Crystal record: LiIn3As2Te2 (P-4m2)

LiIn3As2Te2 was modelled from AgIn3As2Te2 (P-4m2; itself a constructed crystal) by replacing Ag by Li.

r2SCAN: meta-GGA DFT (our DFT code), gave the structure
HSE06: hybrid DFT (VASP), at the r2SCAN geometry
PBEsol: plane-wave DFT (our DFT code), relaxed for itself
PET-OMat-S: machine-learned potential, relaxed for itself

Computing times, on virtual CPUs of a shared AMD EPYC server
Method | k-points | One run
r2SCAN (our DFT code) | 6×6×2 | 47 s on 1 CPU
r2SCAN (VASP) | 6×6×2 | not given
PBEsol (our DFT code) | 6×6×2 | 27 s on 1 CPU
TASK (VASP) | 6×6×2 | not given
HSE06 (VASP) | 3×3×1 | not given
HSE12 (VASP) | 3×3×1 | not given
PET-OMat-S | n/a | under 1 s on 1 CPU
One run is the wall time to compute the 8-atom cell from scratch, at fixed geometry with those k-points, plus any analysis of its bands, orbitals and charges, which differs between methods.

Spin-orbit coupling is left out of the properties listed below, though the crystal holds Te.

The crystal is tetragonal, P-4m2 (No. 115), with a = 4.392 Å, c = 12.724 Å. Its sites are As 2g (0, 1/2, 0.3823); Li 1a (0, 0, 0); In 1d (0, 0, 1/2), 2f (1/2, 1/2, 0.2647); Te 2g (1/2, 0, 0.1282). Li has 4 Te at 2.74 Å.

Property | Method and value
Band gap (eV) | r2SCAN gives 0.77, HSE06 gives 1.14, PBEsol gives 0.35
Formation energy (eV/atom) | r2SCAN gives −0.579, PBEsol gives −0.378, PET-OMat-S gives −0.434
Volume per atom (Å³) | r2SCAN gives 30.68, PBEsol gives 30.07, PET-OMat-S gives 31.67
Bulk modulus (GPa) | PBEsol gives 37, PET-OMat-S gives 33
Harmonic-mean electron mass (m_e) | r2SCAN gives 0.083, PBEsol gives 0.046
Harmonic-mean hole mass (m_e) | r2SCAN gives 0.21, PBEsol gives 0.12
Shear modulus (GPa) | PBEsol gives 15, PET-OMat-S gives 16
Debye temperature from elasticity (K) | PBEsol gives 185, PET-OMat-S gives 189

In r2SCAN the gap is direct; the valence edge is mainly Te p and As p. mBJ in the program VASP has no result, as it failed a test of convergence.

At 0 K, r2SCAN finds no imaginary vibration at the zone centre.